Relaxed structures: Zn0.8125Mg0.1875Se/In0.125Al0.25Ga0.625As on Ge(110)

Each layer is strained to the substrate's lattice, and an alloy is one quasirandom cell.

Bulk In0.125Al0.25Ga0.625As, strained in its (110) plane (4 Al, 16 As, 10 Ga and 2 In atoms), relaxed in r2SCAN+rVV10:
32
Lattice="7.9903 0 0 0 11.3 0 0 0 8.1244" pbc="T T T"
As 5.992 4.312 0.922
As 2.001 4.231 1.017
Ga 0.015 5.681 1
Ga 3.981 5.681 0.999
As 2.086 9.773 1.009
As 5.91 9.795 1.015
In 0.013 11.297 0.994
Ga 3.986 11.271 0.994
As 3.901 1.315 3.042
As 0 7.056 3.047
As 0.098 1.407 3.149
Al 2.02 2.855 3.06
In 5.969 2.856 3.058
As 3.993 7.034 3.057
Al 2.012 8.456 3.066
Ga 5.976 8.451 3.063
As 2.015 4.253 5.077
Ga 0.018 5.683 5.093
Ga 3.982 5.685 5.092
As 1.992 9.857 5.092
As 5.994 9.875 5.08
Al 0.01 11.286 5.101
Ga 3.984 11.274 5.095
As 5.983 4.335 5.169
As 7.988 1.499 7.01
As 3.991 1.405 7.108
Al 2.014 2.863 7.095
Ga 5.97 2.858 7.093
As 0.012 7.08 7.109
As 3.981 7.058 7.097
Ga 2.011 8.461 7.095
Ga 5.976 8.456 7.094

A superlattice of the two layers (8 Al, 32 As, 20 Ga, 4 In, 6 Mg, 32 Se and 26 Zn atoms), relaxed in r2SCAN:
128
Lattice="7.9903 0 0 0 11.3 0 0 0 32.4947" pbc="T T T"
Zn 4.006 0.028 0.909
Zn 4.013 5.663 0.928
Zn 7.976 5.66 0.928
Zn 7.984 0.025 0.954
Se 1.998 4.203 1.006
Se 5.997 4.193 1.019
Se 1.996 9.885 1.01
Se 5.999 9.862 1.001
Se 0.001 1.309 3.046
Se 3.999 1.379 2.966
Zn 1.975 2.745 3.013
Zn 6.019 2.748 2.995
Se 0.008 6.968 3.009
Se 3.996 7.044 2.951
Zn 1.976 8.406 2.971
Zn 6.022 8.407 2.99
Se 6.045 4.167 4.975
Zn 0.022 5.596 5.042
Mg 3.987 5.617 5.035
Se 1.958 9.724 5.03
Se 6.049 9.747 5.044
Zn 0.024 11.19 5.048
Mg 3.991 11.218 5.039
Se 1.955 4.11 5.051
Se 0.052 1.264 7.075
Se 3.949 1.327 7.139
Zn 1.977 2.753 7.1
Mg 6.016 2.768 7.078
Se 0.004 6.963 7.092
Se 3.998 7.031 7.138
Zn 1.978 8.404 7.094
Zn 6.019 8.409 7.102
Se 1.995 4.169 9.109
Se 5.998 4.227 9.139
Zn 0.018 5.602 9.133
Zn 3.981 5.61 9.126
Se 1.995 9.803 9.106
Se 6.004 9.822 9.109
Zn 0.018 11.217 9.104
Zn 3.986 11.222 9.132
Se 0.003 1.31 11.112
Se 4 1.37 11.106
Zn 1.979 2.754 11.116
Zn 6.019 2.756 11.077
Se 0.01 6.982 11.15
Se 3.994 7.057 11.085
Zn 1.976 8.414 11.11
Zn 6.021 8.419 11.121
Se 6.042 4.161 13.058
Mg 3.986 5.601 13.15
Zn 0.021 11.185 13.118
Se 1.96 4.102 13.165
Zn 0.023 5.58 13.174
Se 1.959 9.73 13.161
Se 6.044 9.746 13.185
Mg 3.989 11.224 13.201
Se 0.064 1.356 15.089
Mg 5.988 2.803 15.178
Se 0.002 6.987 15.22
Se 3.922 1.336 15.331
Zn 1.983 2.876 15.309
Se 3.984 7.015 15.262
Zn 1.983 8.432 15.251
Zn 5.995 8.44 15.283
As 5.989 4.388 17.163
As 1.99 4.283 17.283
As 2.071 9.75 17.256
As 5.899 9.815 17.263
In 0.018 11.268 17.327
Ga 0.006 5.697 17.365
Ga 3.979 5.698 17.372
Ga 3.953 11.23 17.38
As 3.895 1.394 19.327
Al 2.013 2.935 19.33
In 5.958 2.953 19.305
As 7.987 7.146 19.342
Ga 5.972 8.541 19.342
As 0.085 1.492 19.4
As 3.985 7.125 19.361
Al 2.003 8.539 19.359
Al 0.003 0.073 21.367
Ga 3.981 0.056 21.378
As 2.011 4.32 21.357
As 5.978 4.395 21.448
Ga 0.01 5.746 21.371
Ga 3.981 5.751 21.378
As 1.986 9.945 21.376
As 5.992 9.958 21.36
As 7.987 1.57 23.291
As 3.987 1.484 23.384
Al 2.009 2.936 23.377
Ga 5.969 2.929 23.38
As 3.978 7.136 23.375
As 0.009 7.153 23.378
Ga 2.005 8.54 23.374
Ga 5.976 8.534 23.369
As 5.991 4.382 25.334
Ga 3.984 0.046 25.385
In 0.012 0.078 25.412
As 1.998 4.307 25.418
Ga 0.013 5.753 25.389
Ga 3.981 5.751 25.396
As 2.084 9.85 25.414
As 5.909 9.873 25.414
As 3.898 1.4 27.419
As 0 7.129 27.429
Al 2.019 2.94 27.466
In 5.967 2.941 27.486
As 3.994 7.096 27.455
Al 2.014 8.521 27.462
Ga 5.975 8.521 27.454
As 0.099 1.492 27.57
Al 0.017 0.07 29.525
Ga 3.978 0.062 29.462
As 2.008 4.331 29.491
Ga 0.022 5.775 29.48
Ga 3.979 5.774 29.51
As 1.993 9.934 29.478
As 5.995 9.971 29.451
As 5.992 4.419 29.611
Ga 5.995 2.829 31.447
Ga 1.999 8.503 31.448
Ga 5.993 8.502 31.407
As 0.011 1.463 31.521
As 3.985 1.459 31.465
Al 1.996 2.866 31.455
As 0.007 7.127 31.509
As 3.991 7.132 31.518
